Relaxed point defects in MgGeO3 (Cmcm)

Each is one defect in a periodic cell, named by the atoms that it adds and removes. Nearby atoms may have rearranged, and its site needn't be the most stable one. Unless it was free, the lattice is the bulk crystal's, which may come from another functional.

Cu in place of one Mg atom (CuGe24Mg23O72, charge -1), relaxed in r2SCAN:
120
Lattice="8.4284 0 -6.9308 8.4284 0 6.9308 0 -9.3411 -6.9308" pbc="T T T"
O 6.98 -8.136 -10.789
O 9.879 -8.136 -10.789
Ge 8.429 -9.312 -10.421
O 8.426 -5.853 -9.912
O 5.612 -8.564 -8.655
O 11.245 -8.563 -8.655
O 8.429 -8.55 -8.67
Mg 4.215 -7.103 -8.667
Mg 7.021 -7.099 -8.703
Mg 9.836 -7.098 -8.701
Mg 12.642 -7.102 -8.667
Mg 8.427 -2.408 -8.626
O 5.611 -5.905 -7.357
O 11.244 -5.904 -7.356
O 8.427 -5.905 -7.332
Ge 8.429 -9.336 -6.936
Ge 11.235 -9.34 -6.93
Ge 7.02 -4.677 -6.932
Ge 9.833 -4.677 -6.933
O 1.453 -8.137 -6.543
O 4.223 -8.121 -6.512
O 7.027 -8.11 -6.509
O 9.831 -8.11 -6.509
O 12.636 -8.119 -6.512
O 15.406 -8.136 -6.543
O 5.614 -3.449 -6.507
O 8.427 -3.445 -6.504
O 11.24 -3.449 -6.508
Mg 2.699 -6.913 -5.199
Mg 5.586 -6.924 -5.201
Mg 8.428 -6.913 -5.197
Mg 11.269 -6.924 -5.198
Mg 14.153 -6.912 -5.203
O 4.19 -5.468 -5.2
O 7.008 -5.463 -5.2
O 9.848 -5.463 -5.201
O 12.665 -5.467 -5.2
Mg 7.024 -2.244 -5.199
Mg 9.833 -2.243 -5.202
O 5.608 -0.807 -5.2
O 8.429 -0.778 -5.201
O 11.25 -0.808 -5.2
O 4.221 -8.12 -3.889
O 7.026 -8.11 -3.891
O 9.831 -8.112 -3.891
O 12.637 -8.12 -3.889
O 2.817 -3.424 -3.877
O 5.614 -3.45 -3.893
O 8.428 -3.446 -3.898
O 11.241 -3.449 -3.894
O 14.037 -3.423 -3.877
Ge 5.622 -9.34 -3.47
Ge 8.427 -9.337 -3.464
Ge 1.391 -4.654 -3.468
Ge 4.204 -4.677 -3.47
Ge 7.021 -4.677 -3.468
Ge 9.835 -4.676 -3.468
Ge 12.649 -4.675 -3.47
Ge 15.463 -4.652 -3.467
Ge 5.61 -0.019 -3.462
Ge 11.247 -0.019 -3.462
O 8.428 -5.905 -3.068
O 2.796 -5.896 -3.044
O 5.611 -5.904 -3.044
O 11.244 -5.905 -3.045
O 14.059 -5.895 -3.045
O 4.21 -1.242 -3.041
O 7.029 -1.243 -3.049
O 9.827 -1.243 -3.048
O 12.647 -1.242 -3.041
Mg 8.428 -2.409 -1.774
O 5.611 -8.563 -1.744
O 11.246 -8.564 -1.745
O 8.429 -8.549 -1.731
Mg 7.021 -7.098 -1.696
Mg 9.837 -7.099 -1.695
O 1.407 -3.873 -1.726
O 4.213 -3.892 -1.736
O 7.019 -3.873 -1.744
O 9.835 -3.875 -1.744
O 12.641 -3.892 -1.734
O 15.447 -3.873 -1.725
Mg 2.811 -2.427 -1.742
Mg 5.616 -2.427 -1.727
Mg 11.238 -2.429 -1.726
Mg 14.043 -2.428 -1.742
O 8.427 -5.852 -0.49
O 5.629 -5.896 -0.425
O 11.226 -5.897 -0.427
O 1.398 -1.243 -0.42
O 4.22 -1.242 -0.427
O 7.025 -1.225 -0.426
O 9.833 -1.225 -0.425
O 12.637 -1.242 -0.427
O 15.458 -1.242 -0.419
Ge 8.429 -9.309 0.021
Ge 4.221 -4.675 0
Ge 7.035 -4.654 -0.003
Ge 9.821 -4.656 -0.002
Ge 12.633 -4.677 0.001
Ge 2.82 -0.019 -0.008
Ge 5.623 0.001 0.001
Ge 14.037 -0.019 -0.007
O 5.609 -3.424 0.407
O 8.428 -3.405 0.405
O 11.247 -3.425 0.407
Cu 8.421 -6.93 1.735
O 7.001 -5.363 1.731
O 9.851 -5.367 1.731
Mg 4.222 -2.258 1.731
Mg 12.635 -2.258 1.732
Mg 7.031 -2.248 1.73
Mg 9.827 -2.248 1.73
O 5.623 -0.793 1.731
O 8.429 -0.782 1.731
O 11.235 -0.793 1.731
O 8.428 -3.403 3.055
Ge 11.237 0.001 3.461
O 7.023 -1.225 3.889
O 9.833 -1.224 3.888

Cu in place of one Mg atom (CuGe24Mg23O72, charge +1, atomic moments summing to 1.9 μB), loosely relaxed in r2SCAN:
120
Lattice="8.4284 0 -6.9308 8.4284 0 6.9308 0 -9.3411 -6.9308" pbc="T T T"
Cu 8.426 -6.797 -11.714
O 7.057 -8.076 -10.83
O 9.801 -8.077 -10.831
Ge 5.598 -9.339 -10.421
Ge 11.259 -9.339 -10.421
O 8.428 -5.902 -9.937
O 5.62 -8.562 -8.695
O 8.428 -8.558 -8.674
O 11.236 -8.563 -8.694
Mg 4.211 -7.107 -8.69
Mg 12.645 -7.107 -8.689
Mg 7.005 -7.117 -8.566
Mg 9.852 -7.117 -8.566
O 7.028 -3.862 -8.639
O 9.827 -3.862 -8.639
Mg 8.427 -2.38 -8.586
O 8.427 -5.886 -7.391
O 5.614 -5.898 -7.34
O 11.24 -5.898 -7.34
Ge 7.015 -4.664 -6.911
Ge 9.84 -4.664 -6.911
O 1.444 -8.117 -6.543
O 4.225 -8.12 -6.546
O 7.021 -8.113 -6.535
O 9.836 -8.113 -6.535
O 12.632 -8.12 -6.546
O 15.414 -8.116 -6.542
O 5.609 -3.44 -6.497
O 8.427 -3.444 -6.497
O 11.246 -3.44 -6.497
Mg 2.779 -6.945 -5.31
Mg 14.075 -6.944 -5.311
Mg 5.602 -6.923 -5.218
Mg 11.253 -6.923 -5.218
O 1.369 -5.477 -5.16
O 4.187 -5.467 -5.192
O 7.023 -5.468 -5.201
O 9.832 -5.468 -5.201
O 12.668 -5.467 -5.192
O 15.486 -5.475 -5.16
Mg 7.028 -2.228 -5.213
Mg 9.83 -2.229 -5.214
O 8.429 -0.766 -5.202
Mg 8.427 -6.936 -5.139
O 4.212 -8.107 -3.913
O 7.029 -8.116 -3.905
O 9.827 -8.116 -3.905
O 12.645 -8.106 -3.913
O 2.82 -3.431 -3.883
O 5.616 -3.446 -3.885
O 8.427 -3.437 -3.89
O 11.239 -3.446 -3.885
O 14.036 -3.431 -3.883
Ge 4.222 -4.684 -3.461
Ge 7.026 -4.672 -3.471
Ge 9.829 -4.672 -3.471
Ge 12.633 -4.684 -3.461
Ge 8.429 -0.007 -3.47
Ge 1.445 -4.614 -3.415
Ge 15.41 -4.613 -3.415
O 8.427 -5.901 -3.053
O 4.212 -1.236 -3.07
O 7.013 -1.213 -3.07
O 9.844 -1.213 -3.07
O 12.645 -1.236 -3.07
O 2.795 -5.884 -3.018
O 5.62 -5.906 -3.035
O 11.235 -5.906 -3.036
O 14.061 -5.883 -3.018
O 5.613 -8.567 -1.762
O 11.244 -8.567 -1.763
Mg 5.616 -2.42 -1.78
Mg 11.239 -2.421 -1.782
O 8.428 -8.559 -1.739
Mg 7.025 -7.11 -1.732
Mg 9.832 -7.111 -1.732
O 4.217 -3.887 -1.725
O 7.022 -3.873 -1.745
O 9.832 -3.874 -1.745
O 12.637 -3.888 -1.725
Mg 2.818 -2.412 -1.732
Mg 8.427 -2.419 -1.734
Mg 14.036 -2.412 -1.729
O 5.635 -5.903 -0.403
O 8.427 -5.881 -0.45
O 11.219 -5.903 -0.403
O 1.397 -1.233 -0.422
O 4.219 -1.247 -0.446
O 7.026 -1.238 -0.441
O 9.83 -1.238 -0.441
O 12.638 -1.247 -0.445
O 15.46 -1.233 -0.421
Ge 8.429 -9.293 0.02
Ge 4.221 -4.668 0.007
Ge 7.036 -4.669 -0.035
Ge 9.818 -4.67 -0.035
Ge 12.633 -4.668 0.008
Ge 2.815 -0.016 -0.031
Ge 5.618 -0.015 -0.02
Ge 8.428 -0.008 -0.008
Ge 11.239 -0.015 -0.02
Ge 14.043 -0.015 -0.031
O 5.643 -3.465 0.444
O 8.427 -3.451 0.43
O 11.211 -3.465 0.445
Mg 4.21 -2.246 1.749
Mg 7.023 -2.24 1.714
Mg 9.835 -2.24 1.714
Mg 12.648 -2.245 1.748
O 2.813 -0.778 1.717
O 5.619 -0.789 1.713
O 8.429 -0.79 1.719
O 11.239 -0.789 1.713
O 14.046 -0.777 1.717
O 8.428 -3.467 3.056
Ge 5.627 -0.003 3.443
Ge 11.231 -0.002 3.443
Ge 8.428 -0.012 3.464
O 7.022 -1.239 3.873
O 9.835 -1.239 3.872

Cu in place of one Mg atom (CuGe48Mg47O144, atomic moments summing to 1 μB), relaxed in r2SCAN:
240
Lattice="0 0 -13.8616 8.4284 9.3411 -6.9308 8.4284 -9.3411 -6.9308" pbc="T T T"
O 15.467 1.248 -24.685
Ge 14.042 0.005 -24.268
O 12.641 -1.225 -23.838
O 15.45 -1.218 -23.842
O 12.639 -3.881 -22.516
Mg 11.239 -2.415 -22.528
Mg 14.045 -2.42 -22.528
O 11.238 0.79 -22.525
O 14.049 0.793 -22.534
Mg 12.643 2.252 -22.528
O 11.226 -5.9 -21.193
O 9.833 -1.229 -21.213
O 12.64 -1.231 -21.216
O 15.451 -1.229 -21.219
O 11.239 3.442 -21.209
Ge 8.429 -9.302 -20.769
Ge 9.817 -4.671 -20.799
Ge 12.64 -4.668 -20.785
Ge 8.429 0.002 -20.79
Ge 11.237 0.002 -20.793
Ge 14.046 0 -20.799
Ge 9.833 4.673 -20.79
O 11.226 -3.451 -20.357
O 8.429 -3.435 -20.357
O 9.834 1.233 -20.371
O 12.646 1.231 -20.379
O 15.451 1.234 -20.379
O 8.429 5.901 -20.367
O 11.236 5.904 -20.368
Mg 7.024 -2.249 -19.055
Mg 9.833 -2.249 -19.055
Mg 12.643 -2.245 -19.055
O 8.429 -0.787 -19.059
O 11.237 -0.786 -19.062
O 14.048 -0.785 -19.065
Mg 8.429 2.426 -19.057
Mg 11.238 2.426 -19.058
Mg 14.046 2.426 -19.054
O 7.024 3.887 -19.057
O 9.833 3.886 -19.057
O 12.642 3.887 -19.054
Mg 7.025 7.101 -19.07
Mg 9.833 7.102 -19.071
O 8.429 8.564 -19.06
O 7.058 -5.461 -19.034
O 9.8 -5.461 -19.033
Cu 8.429 -6.841 -18.767
O 12.639 1.234 -17.757
O 15.454 1.233 -17.755
O 5.625 -3.439 -17.74
O 8.429 -3.435 -17.725
O 11.233 -3.439 -17.74
O 7.026 1.235 -17.749
O 9.832 1.234 -17.749
O 5.618 5.905 -17.741
O 8.429 5.909 -17.742
O 11.24 5.906 -17.741
Ge 8.429 -9.336 -17.329
Ge 4.219 -4.675 -17.323
Ge 7.02 -4.649 -17.276
Ge 9.837 -4.648 -17.276
Ge 5.621 0.004 -17.33
Ge 8.429 0.004 -17.327
Ge 11.236 0.004 -17.33
Ge 14.047 0.002 -17.335
Ge 4.214 4.672 -17.32
Ge 7.024 4.676 -17.324
Ge 9.834 4.676 -17.325
O 5.627 -5.887 -16.881
O 11.23 -5.887 -16.881
O 4.216 -1.23 -16.915
O 7.024 -1.225 -16.906
O 9.833 -1.225 -16.906
O 12.641 -1.23 -16.915
O 15.452 -1.23 -16.914
O 5.621 3.443 -16.901
O 8.429 3.446 -16.905
O 11.236 3.443 -16.901
O 8.429 -5.847 -16.795
O 8.429 -8.545 -15.595
O 4.215 -3.879 -15.59
O 7.02 -3.853 -15.562
O 9.837 -3.854 -15.562
O 12.642 -3.879 -15.589
Mg 2.804 -2.424 -15.6
Mg 5.611 -2.407 -15.584
Mg 8.428 -2.399 -15.573
Mg 11.246 -2.407 -15.583
Mg 14.053 -2.424 -15.6
O 2.821 0.781 -15.613
O 5.622 0.789 -15.597
O 8.429 0.792 -15.593
O 11.236 0.789 -15.597
O 14.036 0.782 -15.613
Mg 4.217 2.247 -15.598
Mg 12.64 2.247 -15.598
Mg 7.025 2.251 -15.594
Mg 9.833 2.251 -15.594
O 7.023 5.462 -15.59
O 9.835 5.462 -15.591
Mg 8.429 6.92 -15.593
Mg 7.021 -7.085 -15.537
Mg 9.837 -7.085 -15.537
O 5.624 -5.892 -14.267
O 11.234 -5.893 -14.267
O 1.397 -1.235 -14.283
O 4.223 -1.234 -14.288
O 7.027 -1.222 -14.278
O 9.831 -1.222 -14.278
O 12.634 -1.234 -14.287
O 15.461 -1.235 -14.283
O 5.614 3.443 -14.276
O 8.429 3.445 -14.28
O 11.243 3.443 -14.276
O 8.429 -5.89 -14.238
Ge 4.213 -4.665 -13.857
Ge 12.645 -4.665 -13.857
Ge 2.813 -0.018 -13.882
Ge 5.623 0.007 -13.861
Ge 8.429 0.01 -13.857
Ge 11.234 0.007 -13.86
Ge 14.044 -0.017 -13.882
Ge 7.022 4.673 -13.858
Ge 9.835 4.673 -13.858
Ge 7.023 -4.656 -13.838
Ge 9.834 -4.656 -13.837
O 1.448 1.215 -13.478
O 4.216 1.228 -13.451
O 12.641 1.228 -13.451
O 15.409 1.215 -13.478
O 5.613 -3.433 -13.424
O 8.429 -3.426 -13.416
O 11.244 -3.433 -13.424
O 7.024 1.239 -13.44
O 9.833 1.239 -13.44
O 5.615 5.903 -13.434
O 8.429 5.903 -13.438
O 11.241 5.903 -13.434
Mg 2.761 2.409 -12.219
Mg 14.096 2.409 -12.22
Mg 8.428 -6.906 -12.114
O 7.017 -5.449 -12.115
O 9.841 -5.449 -12.114
Mg 4.218 -2.247 -12.123
Mg 7.026 -2.239 -12.114
Mg 9.832 -2.238 -12.114
Mg 12.64 -2.248 -12.123
O 2.815 -0.787 -12.134
O 5.619 -0.781 -12.129
O 8.429 -0.776 -12.125
O 11.238 -0.782 -12.129
O 14.043 -0.787 -12.134
Mg 5.605 2.427 -12.125
Mg 8.428 2.43 -12.126
Mg 11.252 2.427 -12.125
O 4.19 3.877 -12.123
O 7.018 3.886 -12.126
O 9.839 3.886 -12.126
O 12.667 3.877 -12.124
Mg 7.025 7.096 -12.125
Mg 9.832 7.096 -12.126
O 8.429 8.559 -12.134
O 5.619 -3.437 -10.806
O 8.429 -3.433 -10.804
O 11.239 -3.437 -10.806
O 1.39 1.248 -10.823
O 4.215 1.233 -10.82
O 7.026 1.239 -10.814
O 9.832 1.239 -10.814
O 12.643 1.233 -10.82
O 5.614 5.901 -10.813
O 8.429 5.901 -10.817
O 11.244 5.901 -10.814
Ge 4.214 -4.669 -10.389
Ge 7.025 -4.668 -10.384
Ge 9.833 -4.668 -10.385
Ge 2.815 0.005 -10.407
Ge 5.623 0.006 -10.396
Ge 8.429 0.009 -10.394
Ge 11.234 0.006 -10.397
Ge 4.21 4.666 -10.391
Ge 7.022 4.673 -10.393
Ge 9.835 4.673 -10.394
O 5.616 -5.898 -9.962
O 8.429 -5.901 -9.983
O 11.241 -5.899 -9.962
O 1.407 -1.218 -9.981
O 4.216 -1.225 -9.977
O 7.026 -1.226 -9.976
O 9.832 -1.227 -9.976
O 5.617 3.44 -9.974
O 8.429 3.443 -9.976
O 11.241 3.44 -9.974
O 8.429 -8.553 -8.666
O 4.218 -3.881 -8.654
O 7.021 -3.871 -8.66
O 9.837 -3.871 -8.66
Mg 2.812 -2.42 -8.667
Mg 5.618 -2.415 -8.666
Mg 8.429 -2.414 -8.668
O 2.809 0.792 -8.673
O 5.619 0.791 -8.664
O 8.429 0.791 -8.661
Mg 4.214 2.252 -8.666
Mg 7.024 2.251 -8.661
Mg 9.834 2.251 -8.661
O 7.027 5.459 -8.662
O 9.831 5.459 -8.662
Mg 7.023 -7.102 -8.642
Mg 9.835 -7.102 -8.642
Mg 8.429 6.931 -8.644
O 8.429 -5.87 -7.403
O 1.407 -1.229 -7.357
O 4.218 -1.231 -7.354
O 7.025 -1.229 -7.352
O 5.631 -5.9 -7.332
O 5.619 3.442 -7.347
O 8.429 3.44 -7.348
Ge 4.217 -4.668 -6.924
Ge 7.041 -4.671 -6.938
Ge 0 0 -6.935
Ge 2.811 0 -6.937
Ge 5.62 0.002 -6.932
Ge 7.025 4.673 -6.929
O 5.631 -3.451 -6.496
O 1.407 1.234 -6.517
O 4.212 1.231 -6.518
O 7.023 1.233 -6.51
O 5.622 5.904 -6.507
Mg 4.215 -2.245 -5.193
O 2.81 -0.785 -5.204
O 5.621 -0.786 -5.2
Mg 2.811 2.427 -5.193
Mg 5.62 2.425 -5.196
O 4.216 3.887 -5.192
O 1.404 1.233 -3.893
O 4.219 1.234 -3.895
Ge 0 0.002 -3.467
Ge 2.81 0.002 -3.474
O 1.405 -1.23 -3.053

Na in place of one Mg atom (Ge24Mg23NaO72, charge +1), loosely relaxed in r2SCAN:
120
Lattice="8.4284 0 -6.9308 8.4284 0 6.9308 0 -9.3411 -6.9308" pbc="T T T"
O 6.929 -8.203 -11.367
O 9.904 -8.163 -10.807
O 8.417 -5.881 -9.95
O 5.683 -8.522 -8.775
O 8.389 -8.518 -8.765
Mg 9.847 -7.092 -8.767
O 2.824 -8.563 -8.675
O 11.253 -8.563 -8.657
Mg 4.226 -7.097 -8.738
O 9.831 -3.897 -8.667
Mg 8.433 -2.455 -8.72
O 14.11 -8.522 -8.558
Mg 12.654 -7.097 -8.594
Mg 7.038 -7.022 -8.469
O 5.62 -5.896 -7.359
O 11.234 -5.908 -7.351
O 8.414 -5.893 -7.331
Ge 5.644 -9.34 -6.949
Ge 8.423 -9.336 -6.942
Ge 9.828 -4.675 -6.94
Ge 7.016 -4.64 -6.921
O 1.477 -8.163 -6.524
O 4.267 -8.116 -6.541
O 7.031 -8.098 -6.543
O 9.801 -8.107 -6.531
O 12.617 -8.133 -6.491
O 5.61 -3.433 -6.519
O 8.425 -3.427 -6.516
O 11.23 -3.435 -6.52
O 15.36 -8.205 -5.969
Mg 2.751 -6.884 -5.198
Mg 5.593 -6.909 -5.202
Mg 8.421 -6.889 -5.199
Mg 11.214 -6.904 -5.197
Mg 14 -6.751 -5.201
O 4.213 -5.454 -5.2
O 7.004 -5.445 -5.2
O 9.822 -5.444 -5.2
O 12.588 -5.414 -5.2
Mg 7.029 -2.259 -5.2
Mg 9.894 -2.305 -5.199
O 5.539 -0.892 -5.201
O 8.497 -0.838 -5.2
O 4.265 -8.115 -3.861
O 7.032 -8.098 -3.858
O 9.801 -8.107 -3.87
O 12.616 -8.133 -3.909
O 2.82 -3.417 -3.864
O 5.61 -3.432 -3.881
O 8.425 -3.427 -3.884
O 11.23 -3.436 -3.88
O 14.03 -3.415 -3.866
Ge 5.644 -9.339 -3.452
Ge 8.424 -9.337 -3.457
Ge 1.398 -4.659 -3.476
Ge 4.205 -4.679 -3.464
Ge 9.826 -4.676 -3.46
Ge 12.63 -4.66 -3.464
Ge 15.456 -4.668 -3.472
Ge 7.015 -4.64 -3.479
Ge 5.526 -0.079 -3.505
Ge 8.549 -0.076 -3.484
Ge 11.298 -0.016 -3.461
O 2.802 -5.908 -3.054
O 8.412 -5.894 -3.068
O 14.045 -5.916 -3.08
O 7.038 -1.155 -3.115
O 5.62 -5.896 -3.04
O 11.234 -5.909 -3.049
O 4.168 -1.253 -3.025
O 9.892 -1.273 -3.023
O 12.691 -1.226 -3.028
Mg 7.038 -7.023 -1.932
Mg 14.027 -2.458 -1.8
Mg 2.804 -2.448 -1.759
O 4.208 -3.905 -1.734
O 7.013 -3.88 -1.735
O 9.831 -3.898 -1.733
O 12.635 -3.906 -1.736
O 15.442 -3.88 -1.734
Mg 5.6 -2.457 -1.671
Mg 8.434 -2.456 -1.678
Mg 11.232 -2.449 -1.709
O 8.388 -8.518 -1.634
Mg 9.846 -7.093 -1.63
O 8.417 -5.881 -0.45
O 7.032 -1.211 -0.469
O 5.617 -5.916 -0.389
O 11.23 -5.908 -0.415
O 1.463 -1.272 -0.445
O 12.595 -1.255 -0.446
O 4.263 -1.226 -0.443
O 9.802 -1.217 -0.438
O 15.466 -1.156 -0.355
Ge 4.2 -4.659 -0.006
Ge 7.027 -4.668 0.002
Ge 9.826 -4.658 0.007
Ge 12.633 -4.679 -0.005
Ge 0.12 -0.075 0.016
Ge 13.953 -0.08 0.034
Ge 2.87 -0.017 -0.009
Ge 11.202 0 0
O 5.601 -3.416 0.397
O 8.424 -3.404 0.401
O 11.248 -3.417 0.395
Na 8.504 -6.879 1.73
O 6.968 -5.334 1.73
O 9.912 -5.326 1.731
Mg 4.259 -2.255 1.731
Mg 7.03 -2.268 1.731
Mg 9.802 -2.255 1.731
Mg 12.58 -2.322 1.731
O 2.858 -0.807 1.73
O 5.656 -0.776 1.731
O 8.408 -0.774 1.731
O 11.205 -0.795 1.731
O 8.423 -3.404 3.06
Ge 11.201 -0.001 3.463
O 7.031 -1.211 3.93
O 9.802 -1.218 3.9

Na in place of one Mg atom (Ge24Mg23NaO72, charge +3), loosely relaxed in r2SCAN:
120
Lattice="8.4284 0 -6.9308 8.4284 0 6.9308 0 -9.3411 -6.9308" pbc="T T T"
O 9.902 -8.127 -10.775
O 6.889 -8.012 -10.768
Ge 5.505 -9.328 -10.396
O 8.493 -5.799 -9.988
O 5.595 -8.564 -8.653
O 11.234 -8.595 -8.677
O 14.035 -8.578 -8.682
O 8.425 -8.539 -8.679
Mg 9.85 -7.097 -8.706
Mg 4.167 -7.148 -8.517
O 7.06 -3.742 -8.524
Mg 8.491 -2.307 -8.487
Mg 7.027 -7.159 -8.295
O 5.633 -5.858 -7.438
O 8.406 -5.871 -7.358
O 11.26 -5.885 -7.373
Ge 2.79 -9.336 -6.94
Ge 9.847 -4.672 -6.946
Ge 7.03 -4.634 -6.849
O 1.441 -8.089 -6.552
O 12.59 -8.139 -6.572
O 4.218 -8.118 -6.519
O 7.017 -8.122 -6.496
O 9.806 -8.115 -6.522
O 15.36 -8.107 -6.53
O 5.596 -3.436 -6.514
O 8.464 -3.431 -6.476
O 11.261 -3.431 -6.524
Mg 13.855 -6.972 -5.803
Mg 9.806 -2.222 -5.257
Mg 2.734 -6.9 -5.242
Mg 8.442 -6.946 -5.201
O 4.23 -5.47 -5.226
O 7.016 -5.491 -5.204
O 9.841 -5.455 -5.204
O 12.703 -5.476 -5.206
Mg 7.017 -2.15 -5.155
O 11.226 -0.774 -5.203
O 8.425 -0.684 -5.171
Mg 5.59 -6.961 -5.087
Mg 11.216 -6.923 -5.084
O 14.846 -6.727 -4.155
O 4.251 -8.132 -3.882
O 7.018 -8.125 -3.879
O 9.8 -8.101 -3.877
O 12.576 -8.114 -3.894
O 14.209 -3.703 -3.939
O 2.861 -3.397 -3.907
O 5.639 -3.415 -3.937
O 8.444 -3.409 -3.922
O 11.252 -3.415 -3.933
Ge 9.822 -4.651 -3.484
Ge 1.493 -4.629 -3.504
Ge 4.245 -4.647 -3.504
Ge 7.041 -4.64 -3.538
Ge 12.59 -4.612 -3.541
Ge 11.295 -0.03 -3.474
Ge 8.569 -0.02 -3.423
Ge 15.647 -4.505 -3.164
O 2.851 -5.884 -3.068
O 11.281 -5.881 -3.079
O 12.674 -1.283 -3.059
O 7.03 -1.085 -3.112
O 5.644 -5.873 -3.049
O 8.425 -5.868 -3.036
O 9.868 -1.276 -3.035
O 4.195 -1.242 -3.038
O 14.363 -6.085 -2.91
Mg 4.182 -7.141 -1.918
O 7.025 -3.736 -1.866
Mg 7.015 -7.116 -1.83
Mg 9.833 -7.117 -1.761
O 4.255 -3.857 -1.76
O 9.835 -3.879 -1.751
O 12.714 -3.915 -1.805
Mg 2.823 -2.414 -1.78
Mg 8.491 -2.36 -1.766
Mg 5.593 -2.328 -1.829
O 11.223 -8.582 -1.745
O 8.411 -8.549 -1.725
O 1.412 -3.854 -1.744
Mg 11.271 -2.445 -1.728
Mg 14.039 -2.363 -1.598
O 11.228 -5.899 -0.452
O 7.019 -1.222 -0.458
O 5.689 -5.818 -0.432
O 8.338 -5.812 -0.397
O 12.633 -1.256 -0.429
O 1.375 -1.219 -0.381
O 4.201 -1.247 -0.416
O 9.811 -1.245 -0.424
O 15.468 -1.221 -0.37
Ge 7.039 -4.511 -0.268
Ge 4.199 -4.636 -0.053
Ge 8.421 -9.256 0.027
Ge 9.834 -4.654 -0.004
Ge 12.64 -4.679 -0.015
Ge 5.608 -0.025 0.007
Ge 8.424 -0.025 0.018
Ge 11.202 -0.006 -0.016
Ge 14.028 -0.036 -0.032
O 5.651 -3.459 0.428
O 8.389 -3.42 0.411
O 11.26 -3.422 0.351
Mg 4.167 -2.19 1.566
Na 8.425 -6.932 1.692
O 9.889 -5.337 1.709
Mg 7.04 -2.281 1.744
Mg 9.838 -2.228 1.72
Mg 12.633 -2.246 1.683
O 5.628 -0.825 1.725
O 8.416 -0.796 1.739
O 11.223 -0.782 1.72
O 14.008 -0.75 1.732
O 8.465 -3.41 3.006
Ge 5.638 -0.053 3.463
Ge 8.411 -0.019 3.472
Ge 11.196 -0.003 3.454
O 7.022 -1.266 3.904
O 9.823 -1.228 3.898

Na in place of one Mg atom (Ge24Mg23NaO72, charge +2, atomic moments summing to 0.9 μB), loosely relaxed in r2SCAN:
120
Lattice="8.4284 0 -6.9308 8.4284 0 6.9308 0 -9.3411 -6.9308" pbc="T T T"
O 6.927 -8.209 -11.365
O 9.901 -8.163 -10.807
O 8.417 -5.876 -9.951
O 5.677 -8.529 -8.777
O 8.385 -8.521 -8.768
Mg 9.851 -7.107 -8.76
O 2.824 -8.568 -8.676
O 11.253 -8.569 -8.657
Mg 4.225 -7.107 -8.743
O 9.826 -3.891 -8.666
Mg 8.429 -2.443 -8.705
O 14.105 -8.529 -8.557
Mg 12.652 -7.107 -8.594
Mg 7.025 -7.041 -8.466
O 5.619 -5.895 -7.364
O 8.412 -5.889 -7.359
O 11.228 -5.907 -7.359
Ge 8.423 -9.339 -6.946
Ge 9.828 -4.672 -6.939
Ge 12.624 -4.66 -6.937
Ge 7.009 -4.638 -6.922
O 1.475 -8.162 -6.525
O 4.263 -8.115 -6.544
O 7.03 -8.1 -6.545
O 9.798 -8.106 -6.534
O 12.615 -8.135 -6.492
O 5.606 -3.437 -6.515
O 8.422 -3.435 -6.516
O 11.227 -3.439 -6.517
O 15.356 -8.207 -5.965
Mg 2.757 -6.906 -5.194
Mg 5.589 -6.919 -5.203
Mg 8.418 -6.921 -5.198
Mg 11.212 -6.918 -5.199
Mg 13.989 -6.769 -5.211
O 4.207 -5.461 -5.202
O 7.009 -5.458 -5.202
O 9.813 -5.458 -5.201
O 12.584 -5.422 -5.201
Mg 7.028 -2.256 -5.201
Mg 9.892 -2.298 -5.202
O 5.537 -0.893 -5.202
O 8.495 -0.836 -5.2
O 4.261 -8.116 -3.859
O 7.031 -8.1 -3.857
O 9.799 -8.107 -3.867
O 12.614 -8.132 -3.912
O 2.819 -3.42 -3.871
O 5.608 -3.436 -3.888
O 8.421 -3.434 -3.889
O 11.227 -3.441 -3.887
O 14.026 -3.417 -3.873
Ge 4.207 -4.682 -3.466
Ge 9.824 -4.67 -3.463
Ge 12.626 -4.66 -3.468
Ge 15.444 -4.654 -3.47
Ge 1.404 -4.642 -3.469
Ge 7.01 -4.64 -3.48
Ge 5.525 -0.083 -3.508
Ge 8.545 -0.079 -3.485
Ge 11.295 -0.021 -3.462
O 2.793 -5.903 -3.053
O 14.049 -5.913 -3.078
O 7.035 -1.163 -3.115
O 5.62 -5.897 -3.039
O 8.411 -5.891 -3.045
O 11.227 -5.906 -3.044
O 4.166 -1.258 -3.026
O 9.889 -1.275 -3.026
O 12.688 -1.23 -3.03
Mg 7.026 -7.04 -1.937
Mg 2.803 -2.442 -1.761
Mg 14.023 -2.45 -1.806
O 4.205 -3.905 -1.735
O 7.011 -3.877 -1.738
O 9.826 -3.89 -1.737
O 12.632 -3.904 -1.738
O 15.44 -3.875 -1.734
Mg 5.596 -2.449 -1.678
Mg 8.428 -2.445 -1.69
Mg 11.23 -2.441 -1.708
O 8.386 -8.52 -1.632
Mg 9.85 -7.106 -1.643
O 8.415 -5.875 -0.453
O 7.03 -1.213 -0.468
O 5.619 -5.914 -0.391
O 11.22 -5.902 -0.422
O 1.462 -1.274 -0.445
O 12.592 -1.258 -0.448
O 4.261 -1.232 -0.442
O 9.8 -1.222 -0.438
O 15.465 -1.161 -0.356
Ge 7.015 -4.654 -0.003
Ge 12.633 -4.68 -0.006
Ge 9.831 -4.643 -0.003
Ge 0.118 -0.079 0.015
Ge 13.952 -0.086 0.033
Ge 2.869 -0.02 -0.01
Ge 5.64 -0.001 -0.019
Ge 11.198 -0.004 -0.001
O 5.597 -3.419 0.401
O 8.421 -3.412 0.405
O 11.246 -3.419 0.4
Na 8.507 -6.896 1.729
O 6.965 -5.343 1.729
O 9.912 -5.334 1.729
Mg 4.256 -2.251 1.728
Mg 7.028 -2.255 1.726
Mg 12.58 -2.319 1.734
Mg 9.8 -2.244 1.731
O 2.855 -0.805 1.729
O 5.652 -0.772 1.73
O 8.406 -0.77 1.73
O 11.205 -0.793 1.729
O 8.421 -3.412 3.052
Ge 5.64 0 3.477
Ge 8.424 0 3.476
Ge 11.201 -0.004 3.461
O 7.029 -1.213 3.927
O 9.802 -1.222 3.898
